Relaxed structures from a DFT study of the Σ5 (110)/(7-10)[001] asymmetric tilt grain boundary in bcc Nb

They can include metastable forms and reference structures, such as a clean host or a free molecule. Learned potentials proposed many of the starting structures, and made any amorphous part.

One form of the boundary (Nb58), relaxed in r2SCAN:
58
Lattice="3.3034 0 -0.0001 -1.6517 11.6794 -0.0033 0.2926 2.3433 27.5518" pbc="T T T"
Nb -0.826 5.84 0
Nb -0.84 10.479 0.028
Nb 0.802 8.145 0.065
Nb 0.808 1.208 2.254
Nb 2.573 3.53 2.332
Nb 0.931 5.806 2.346
Nb -0.831 8.138 2.39
Nb 0.718 10.484 2.358
Nb 2.538 1.297 4.462
Nb -0.505 5.722 4.656
Nb 0.866 8.036 4.737
Nb -1.272 10.439 4.784
Nb 1.054 3.507 4.888
Nb 1.176 0.763 6.573
Nb -0.428 9.166 6.945
Nb 1.953 6.157 7.024
Nb 2.647 2.915 7.431
Nb 1.145 11.148 8.327
Nb 0.903 7.897 8.803
Nb 0.796 4.673 8.939
Nb 1.024 1.448 9.537
Nb -0.604 9.849 10.176
Nb 2.53 6.498 10.505
Nb 2.596 3.27 10.806
Nb 1.029 11.715 11.529
Nb 1 8.414 12.01
Nb 0.922 5.117 12.258
Nb 0.972 1.874 12.781
Nb -0.635 10.304 13.438
Nb 2.623 7.007 13.776
Nb 2.578 3.711 14.114
Nb 0.972 12.141 14.772
Nb 1.021 8.898 15.294
Nb 0.943 5.601 15.542
Nb 0.914 2.3 16.024
Nb -0.653 10.745 16.746
Nb -0.587 7.517 17.047
Nb 2.547 4.166 17.377
Nb 0.919 12.567 18.015
Nb 1.147 9.342 18.614
Nb 1.041 6.118 18.75
Nb 0.798 2.867 19.225
Nb -0.704 11.1 20.122
Nb -0.01 7.858 20.529
Nb 2.371 4.849 20.608
Nb 0.768 13.252 20.979
Nb 0.889 10.508 22.665
Nb 3.215 3.576 22.769
Nb 1.077 5.978 22.815
Nb 2.448 8.293 22.897
Nb -0.595 12.718 23.091
Nb 1.225 3.531 25.194
Nb 2.774 5.877 25.162
Nb 1.013 8.209 25.207
Nb -0.63 10.485 25.22
Nb 1.136 12.807 25.299
Nb 2.784 3.535 27.524
Nb 1.142 5.87 27.488

One form of the boundary (Nb64), relaxed in r2SCAN:
64
Lattice="3.3034 0 0.0001 -1.6517 11.6794 -0.0022 0.3764 -0.6043 30.3431" pbc="T T T"
Nb -0.815 7.038 1.138
Nb 0.816 9.381 1.133
Nb 0.811 -0.016 1.178
Nb 2.484 2.306 1.208
Nb 0.843 4.652 1.189
Nb 0.838 7.044 3.398
Nb 2.423 -0.008 3.543
Nb 0.849 2.305 3.538
Nb 2.566 4.631 3.522
Nb -0.87 9.399 3.495
Nb -0.913 7.121 5.584
Nb 0.769 -0.07 5.905
Nb 2.428 2.187 5.91
Nb 1.183 4.613 5.941
Nb 0.712 9.381 5.978
Nb 0.371 6.673 7.71
Nb 0.107 3.39 8.102
Nb 2.905 0.099 8.293
Nb -1.139 8.967 8.469
Nb 1.882 5.414 9.441
Nb 1.721 2.117 9.879
Nb 0.129 10.609 10.276
Nb 0.345 7.439 10.653
Nb 0.193 4.124 11.259
Nb 0.099 0.832 11.684
Nb 1.933 9.227 12.082
Nb 1.908 6.018 12.615
Nb 1.791 2.725 13.117
Nb 0.191 11.122 13.519
Nb 0.273 7.855 13.945
Nb 0.166 4.606 14.498
Nb 0.135 1.338 14.978
Nb 1.894 9.732 15.365
Nb 1.864 6.463 15.845
Nb 1.757 3.215 16.398
Nb 1.839 -0.052 16.824
Nb 0.238 8.345 17.226
Nb 0.121 5.051 17.728
Nb 0.096 1.842 18.261
Nb 1.93 10.238 18.659
Nb 1.837 6.946 19.084
Nb 1.684 3.631 19.69
Nb 1.901 0.461 20.067
Nb 0.309 8.952 20.464
Nb 0.148 5.655 20.902
Nb 3.169 2.102 21.874
Nb -0.875 10.971 22.05
Nb 1.922 7.68 22.241
Nb 1.658 4.397 22.633
Nb 1.318 1.688 24.365
Nb 0.846 6.456 24.402
Nb -0.399 8.883 24.433
Nb 1.26 11.14 24.438
Nb 2.943 3.949 24.759
Nb 2.9 1.67 26.848
Nb -0.537 6.439 26.821
Nb 1.181 8.765 26.805
Nb -0.393 11.077 26.8
Nb 1.192 4.025 26.945
Nb -0.454 8.763 29.135
Nb 1.213 1.688 29.21
Nb 2.844 4.031 29.205
Nb 1.186 6.418 29.154
Nb 1.219 11.086 29.165

One form of the boundary (Nb56), relaxed in r2SCAN:
56
Lattice="3.3034 0 -0.0046 -1.6517 11.6794 -0.003 0.5686 -3.2326 26.5638" pbc="T T T"
Nb 0.826 5.84 0
Nb -0.812 8.111 0.019
Nb 0.798 10.46 0.008
Nb 2.445 1.173 2.278
Nb 0.817 3.544 2.348
Nb -0.858 10.492 2.303
Nb 2.475 5.814 2.38
Nb 0.818 8.164 2.364
Nb 0.75 1.199 4.513
Nb -0.866 8.132 4.643
Nb 0.722 10.474 4.693
Nb 2.483 3.492 4.753
Nb 0.885 5.797 4.761
Nb 2.319 0.839 6.674
Nb 0.638 8.54 6.834
Nb 0.71 3.217 7.143
Nb -0.417 5.795 7.122
Nb 0.546 -0.944 8.005
Nb 1.891 7.646 8.895
Nb 1.872 4.472 9.19
Nb 2.083 1.236 9.308
Nb 0.363 9.623 10.024
Nb 0.189 6.305 10.686
Nb 0.33 3.008 10.86
Nb 0.358 -0.211 11.258
Nb 1.891 8.222 12.02
Nb 1.891 4.916 12.409
Nb 1.982 1.61 12.602
Nb 0.266 10.057 13.279
Nb 0.201 6.824 13.961
Nb 0.292 3.519 14.154
Nb 0.292 0.213 14.543
Nb 1.826 8.645 15.306
Nb 1.854 5.426 15.703
Nb 1.995 2.13 15.877
Nb 1.82 -1.188 16.539
Nb 0.1 7.199 17.255
Nb 0.311 3.963 17.373
Nb 0.292 0.789 17.668
Nb 1.637 9.378 18.558
Nb 2.601 2.64 19.441
Nb 1.473 5.218 19.42
Nb 1.545 -0.105 19.73
Nb -0.136 7.596 19.889
Nb 1.298 2.637 21.802
Nb -0.3 4.943 21.81
Nb 1.462 -2.039 21.87
Nb 3.049 0.302 21.921
Nb 1.434 7.236 22.05
Nb 1.366 0.271 24.199
Nb 3.012 2.62 24.178
Nb 1.366 4.891 24.216
Nb 3.041 -2.057 24.26
Nb -0.262 7.262 24.285
Nb 2.996 0.324 26.544
Nb 1.386 -2.025 26.555

The cleaved cell (Nb6), relaxed in r2SCAN:
6
Lattice="1.6517 -2.3359 0 1.6517 2.3359 0 0 0 27.0153" pbc="T T F"
Nb 1.655 0.002 7.762
Nb 0.003 0.002 10.009
Nb 1.655 0.002 12.342
Nb 0.003 0.002 14.673
Nb 1.655 0.002 17.007
Nb 0.003 0.002 19.253
